Relaxed structures: CaIn3

In CaIn3, every In atom was replaced by Ga or Cd. Each began in the structure of CaIn3, and the atoms and the lattice relaxed within its symmetry.

CaIn3 (Pm-3m), relaxed in PBEsol+D3(BJ) (Quantum ESPRESSO):
{"group": "Pm-3m", "cell": {"a": 4.542}, "sites": [["Ca", "1a", 0, 0, 0], ["In", "3c", 0, 0.5, 0.5]]}

CaIn3 (Pm-3m), relaxed in LDA (CP2K):
{"group": "Pm-3m", "cell": {"a": 4.575}, "sites": [["Ca", "1a", 0, 0, 0], ["In", "3c", 0, 0.5, 0.5]]}

CaGa3 (Pm-3m), unstable to distortion according to a learned potential, relaxed in PBEsol+D3(BJ) (Quantum ESPRESSO):
{"group": "Pm-3m", "cell": {"a": 4.169}, "sites": [["Ca", "1a", 0, 0, 0], ["Ga", "3c", 0, 0.5, 0.5]]}

CaGa3 (Pm-3m), unstable to distortion according to a learned potential, relaxed in r2SCAN (our DFT code):
{"group": "Pm-3m", "cell": {"a": 4.294}, "sites": [["Ca", "1a", 0, 0, 0], ["Ga", "3c", 0, 0.5, 0.5]]}

CaGa3 (Pm-3m), unstable to distortion according to a learned potential, relaxed in LDA (CP2K):
{"group": "Pm-3m", "cell": {"a": 4.207}, "sites": [["Ca", "1a", 0, 0, 0], ["Ga", "3c", 0, 0.5, 0.5]]}

CaCd3 (Pm-3m), relaxed in PBEsol+D3(BJ) (Quantum ESPRESSO):
{"group": "Pm-3m", "cell": {"a": 4.453}, "sites": [["Ca", "1a", 0, 0, 0], ["Cd", "3c", 0, 0.5, 0.5]]}

CaCd3 (Pm-3m), relaxed in LDA (CP2K):
{"group": "Pm-3m", "cell": {"a": 4.501}, "sites": [["Ca", "1a", 0, 0, 0], ["Cd", "3c", 0, 0.5, 0.5]]}

CaCd3 (Pm-3m), held on the lattice of CaIn3, relaxed in PBEsol (our DFT code):
{"group": "Pm-3m", "cell": {"a": 4.636}, "sites": [["Ca", "1a", 0, 0, 0], ["Cd", "3c", 0, 0.5, 0.5]]}

CaCd3 (Pm-3m), held on the lattice of CaIn3, relaxed in PBEsol+D3(BJ) (Quantum ESPRESSO):
{"group": "Pm-3m", "cell": {"a": 4.542}, "sites": [["Ca", "1a", 0, 0, 0], ["Cd", "3c", 0, 0.5, 0.5]]}

CaCd3 (Pm-3m), held on the lattice of CaIn3, relaxed in r2SCAN (our DFT code):
{"group": "Pm-3m", "cell": {"a": 4.685}, "sites": [["Ca", "1a", 0, 0, 0], ["Cd", "3c", 0, 0.5, 0.5]]}

CaCd3 (Pm-3m), held on the lattice of CaIn3, relaxed in LDA (CP2K):
{"group": "Pm-3m", "cell": {"a": 4.575}, "sites": [["Ca", "1a", 0, 0, 0], ["Cd", "3c", 0, 0.5, 0.5]]}
